Relaxed structures: P6/mmm SrPd5(10-10) on P6/mmm LaGa2(0001)

4 cells of SrPd5(10-10) on 6 of LaGa2(0001), with [0001] along [11-20]; the film is strained by +3.3% and −2.4% in the plane and +0.1% along its normal. The learned potential PET-MAD placed the film on the substrate, for up to three pairs of terminations. DFT then relaxed up to 6 Å on each side of the interface, with the rest of the substrate held and the rest of the film rigid, and the same atoms of each slab alone.

The interface (36 Ga, 18 La, 60 Pd and 12 Sr atoms), relaxed in r2SCAN+rVV10:
126
Lattice="4.2831 0 0 0 22.2559 0 0 0 38.4" pbc="T T F"
Ga 2.144 1.227 6.874
Ga 0.002 2.464 6.874
Ga 0.002 4.937 6.874
Ga 2.144 6.173 6.874
Ga 2.144 8.646 6.874
Ga 0.002 9.883 6.874
Ga 0.002 12.355 6.874
Ga 2.144 13.592 6.874
Ga 2.144 16.065 6.874
Ga 0.002 17.301 6.874
Ga 0.002 19.774 6.874
Ga 2.144 21.01 6.874
La 0.006 -0.001 8.771
La 2.148 3.708 8.771
La 0.006 7.418 8.771
La 2.148 11.127 8.771
La 0.006 14.836 8.771
La 2.148 18.546 8.771
Ga 2.142 1.236 10.939
Ga 0 2.473 10.939
Ga 0 4.946 10.939
Ga 2.142 6.182 10.939
Ga 2.142 8.655 10.939
Ga 0 9.892 10.939
Ga 0 12.364 10.939
Ga 2.142 13.601 10.939
Ga 2.142 16.074 10.939
Ga 0 17.31 10.939
Ga 0 19.783 10.939
Ga 2.142 21.019 10.939
La 0.003 7.417 13.105
La 2.144 18.547 13.111
La 0.003 0.047 13.213
La 2.144 3.669 13.214
La 2.144 11.163 13.213
La 0.003 14.789 13.22
Ga 2.143 6.172 15.163
Ga 2.143 8.654 15.161
Ga 0.001 19.788 15.25
Ga 2.143 21.085 15.244
Ga 0.001 2.459 15.303
Ga 0.001 12.369 15.306
Ga 2.143 16.005 15.261
Ga 0.001 17.3 15.251
Ga 0.001 4.918 15.383
Ga 0.001 9.908 15.393
Ga 2.143 1.328 15.918
Ga 2.143 13.498 15.923
La 0.001 7.403 17.364
La 2.144 18.556 17.36
La 0.001 15.113 17.727
La 0.001 21.976 17.718
La 2.143 4.111 17.899
La 2.143 10.684 17.913
Pd 2.142 13.309 18.733
Pd 2.142 1.483 18.774
Pd 2.143 7.368 19.325
Pd 4.282 17.073 19.743
Pd 4.282 19.945 19.707
Pd 0.001 3.154 19.835
Pd 0.001 5.888 19.813
Pd 0.001 8.85 19.818
Pd 0.001 11.587 19.846
Pd 2.141 18.504 19.888
Pd 0 0.583 20.295
Pd 0 14.157 20.28
Pd 2.141 15.725 20.571
Pd 2.141 21.27 20.567
Pd 2.142 4.641 20.739
Pd 2.142 10.084 20.746
Sr 2.142 1.836 22.304
Pd 0.001 4.566 22.281
Pd 0.001 10.162 22.285
Sr 2.142 12.891 22.295
Pd 0 15.861 22.274
Pd 0 21.109 22.268
Sr 2.139 7.361 22.389
Sr 2.143 18.486 22.599
Pd 2.142 15.65 23.832
Pd 2.142 21.325 23.828
Pd 2.142 4.58 23.88
Pd 2.142 10.142 23.882
Pd 0 3.187 24.648
Pd 0 8.751 24.648
Pd 0 14.315 24.648
Pd 0 19.879 24.648
Pd 0.001 0.404 24.652
Pd 0.001 5.968 24.652
Pd 0.001 11.532 24.652
Pd 0.001 17.096 24.652
Pd 2.142 1.796 25.426
Pd 2.142 7.36 25.426
Pd 2.142 12.924 25.426
Pd 2.142 18.488 25.426
Pd 0 1.795 26.966
Sr 2.144 4.581 26.964
Pd 0 7.358 26.966
Sr 2.144 10.145 26.964
Pd 0 12.922 26.966
Sr 2.144 15.709 26.964
Pd 0 18.486 26.966
Sr 2.144 21.273 26.964
Pd 2.143 1.797 28.48
Pd 2.143 7.361 28.48
Pd 2.143 12.925 28.48
Pd 2.143 18.489 28.48
Pd 0.002 0.408 29.303
Pd 0.002 3.186 29.301
Pd 0.002 5.972 29.303
Pd 0.002 8.75 29.301
Pd 0.002 11.536 29.303
Pd 0.002 14.314 29.301
Pd 0.002 17.1 29.303
Pd 0.002 19.878 29.301
Pd 2.143 4.578 30.085
Pd 2.143 10.142 30.085
Pd 2.143 15.706 30.085
Pd 2.143 21.27 30.085
Sr 2.143 1.797 31.444
Sr 2.143 7.361 31.444
Sr 2.143 12.925 31.444
Sr 2.143 18.489 31.444
Pd 0 4.575 31.64
Pd 0 10.139 31.64
Pd 0 15.703 31.64
Pd 0 21.267 31.64

The strained slab of P6/mmm SrPd5(10-10) alone (60 Pd and 12 Sr atoms), relaxed in r2SCAN+rVV10:
72
Lattice="4.2831 0 0 0 22.2559 0 0 0 25.6" pbc="T T F"
Pd 2.142 1.78 6.717
Pd 2.142 7.344 6.716
Pd 2.142 12.908 6.716
Pd 2.141 18.472 6.717
Pd 0 0.422 7.346
Pd 0 3.139 7.347
Pd 0 5.986 7.346
Pd 0 8.702 7.347
Pd 0 11.55 7.345
Pd 0 14.266 7.347
Pd 0 17.113 7.345
Pd 0 19.83 7.347
Pd 2.142 4.563 7.952
Pd 2.142 10.127 7.952
Pd 2.142 15.69 7.952
Pd 2.142 21.254 7.952
Sr 2.143 1.782 9.639
Pd 0 4.564 9.614
Sr 2.143 7.346 9.638
Pd 0 10.128 9.614
Sr 2.136 12.91 9.638
Pd 0 15.692 9.614
Sr 2.144 18.474 9.638
Pd 0 21.256 9.614
Pd 2.142 4.564 11.173
Pd 2.142 10.128 11.173
Pd 2.142 15.692 11.173
Pd 2.142 21.256 11.173
Pd 0 0.389 11.936
Pd 4.283 3.173 11.932
Pd 0 5.953 11.936
Pd 4.283 8.737 11.932
Pd 0 11.517 11.936
Pd 4.283 14.301 11.932
Pd 0 17.081 11.936
Pd 4.283 19.865 11.932
Pd 2.142 1.782 12.71
Pd 2.142 7.346 12.71
Pd 2.142 12.909 12.71
Pd 2.142 18.474 12.71
Pd 4.283 1.78 14.25
Sr 2.144 4.567 14.248
Pd 4.283 7.344 14.25
Sr 2.144 10.131 14.248
Pd 4.283 12.908 14.25
Sr 2.144 15.695 14.248
Pd 4.283 18.472 14.25
Sr 2.144 21.259 14.248
Pd 2.142 1.783 15.764
Pd 2.142 7.347 15.764
Pd 2.142 12.911 15.764
Pd 2.142 18.475 15.764
Pd 0.001 0.393 16.587
Pd 0.001 3.172 16.586
Pd 0.001 5.957 16.587
Pd 0.001 8.736 16.586
Pd 0.001 11.521 16.587
Pd 0.001 14.3 16.586
Pd 0.001 17.085 16.587
Pd 0.001 19.864 16.586
Pd 2.142 4.564 17.369
Pd 2.142 10.127 17.369
Pd 2.142 15.691 17.369
Pd 2.142 21.255 17.369
Sr 2.143 1.782 18.728
Sr 2.143 7.347 18.728
Sr 2.143 12.91 18.728
Sr 2.143 18.474 18.728
Pd 4.283 4.56 18.924
Pd 4.283 10.124 18.924
Pd 4.283 15.688 18.924
Pd 4.283 21.252 18.924

The interface (36 Ga, 18 La, 60 Pd and 12 Sr atoms), relaxed in r2SCAN+rVV10:
126
Lattice="4.2831 0 0 0 22.2559 0 0 0 38.4" pbc="T T F"
La 0.001 0.001 6.908
La 2.143 3.71 6.908
La 0.001 7.419 6.908
La 2.143 11.129 6.908
La 0.001 14.838 6.908
La 2.143 18.547 6.908
Ga 2.144 1.233 8.816
Ga 0.003 2.468 8.842
Ga 0.003 4.942 8.816
Ga 2.145 6.178 8.842
Ga 2.144 8.652 8.816
Ga 0.003 9.887 8.842
Ga 0.003 12.361 8.816
Ga 2.145 13.596 8.842
Ga 2.144 16.07 8.816
Ga 0.003 17.306 8.842
Ga 0.003 19.78 8.816
Ga 2.145 21.015 8.842
La 0.008 0 11.155
La 2.149 3.709 11.155
La 0.008 7.418 11.155
La 2.149 11.128 11.155
La 0.008 14.837 11.155
La 2.149 18.546 11.155
Ga 2.142 1.236 13.302
Ga 0 2.473 13.302
Ga 0 4.946 13.302
Ga 2.142 6.182 13.302
Ga 2.142 8.655 13.302
Ga 0 9.892 13.302
Ga 0 12.364 13.302
Ga 2.142 13.601 13.302
Ga 2.142 16.074 13.302
Ga 0 17.31 13.302
Ga 0 19.783 13.302
Ga 2.142 21.019 13.302
La 0.005 7.415 15.537
La 2.144 10.985 15.492
La 0.003 14.965 15.484
La 0.005 22.252 15.539
La 2.145 3.72 15.683
La 2.145 18.624 15.672
Ga 0.003 12.335 16.958
Ga 2.145 13.529 17.394
Ga 2.148 6.267 17.506
Ga 2.147 16.18 17.459
Ga 2.148 1.224 17.563
Ga 2.149 8.716 17.689
Ga 2.148 21.008 17.681
Ga 0.008 10.045 18.115
Ga 0.007 19.664 18.14
Pd 0.006 17.227 18.192
Ga 0.008 2.557 18.32
Ga 0.007 4.98 18.281
Pd 0.007 0.11 18.609
Pd 0.008 7.413 18.678
Ga 0.006 14.757 18.655
Pd 2.151 10.683 19.427
Pd 0.009 12.271 19.409
Pd 2.149 19.072 19.421
Pd 2.15 2.433 19.749
Pd 2.15 5.263 19.762
Pd 2.151 13.706 19.898
Pd 2.15 16.435 19.952
Pd 2.149 21.938 20.099
Pd 2.15 7.965 20.158
Pd 0.009 3.843 20.622
Pd 0.008 20.393 20.599
Pd 0.009 9.534 20.668
Pd 0.01 15.04 20.984
Sr 0.009 1.049 22.161
Pd 2.151 3.844 22.166
Sr 0.009 6.632 22.183
Pd 2.151 9.61 22.199
Sr 0.009 17.808 22.185
Pd 2.15 20.361 22.181
Pd 2.151 15.005 22.32
Sr 0.008 12.211 22.372
Pd 0.009 3.855 23.732
Pd 0.009 9.391 23.742
Pd 0.009 20.575 23.761
Pd 0.01 15.015 23.867
Pd 2.151 2.475 24.553
Pd 2.151 5.255 24.556
Pd 2.151 8.039 24.553
Pd 2.151 10.819 24.556
Pd 2.151 13.602 24.553
Pd 2.151 16.383 24.556
Pd 2.151 19.166 24.553
Pd 2.151 21.947 24.556
Pd 0.01 1.083 25.331
Pd 0.01 6.647 25.331
Pd 0.01 12.211 25.331
Pd 0.01 17.775 25.331
Pd 2.151 1.082 26.87
Sr 0.011 3.869 26.869
Pd 2.151 6.646 26.87
Sr 0.011 9.432 26.869
Pd 2.151 12.21 26.87
Sr 0.011 14.996 26.869
Pd 2.151 17.774 26.87
Sr 0.011 20.56 26.869
Pd 0.01 1.085 28.384
Pd 0.01 6.649 28.384
Pd 0.01 12.213 28.384
Pd 0.01 17.776 28.384
Pd 2.152 2.474 29.206
Pd 2.152 5.259 29.207
Pd 2.152 8.038 29.206
Pd 2.152 10.823 29.207
Pd 2.152 13.602 29.206
Pd 2.152 16.387 29.207
Pd 2.152 19.166 29.206
Pd 2.152 21.951 29.207
Pd 0.01 3.865 29.99
Pd 0.01 9.429 29.99
Pd 0.01 14.993 29.99
Pd 0.01 20.557 29.99
Sr 0.011 1.084 31.348
Sr 0.011 6.648 31.348
Sr 0.011 12.212 31.348
Sr 0.011 17.776 31.348
Pd 2.15 3.862 31.545
Pd 2.15 9.426 31.545
Pd 2.15 14.99 31.545
Pd 2.15 20.554 31.545
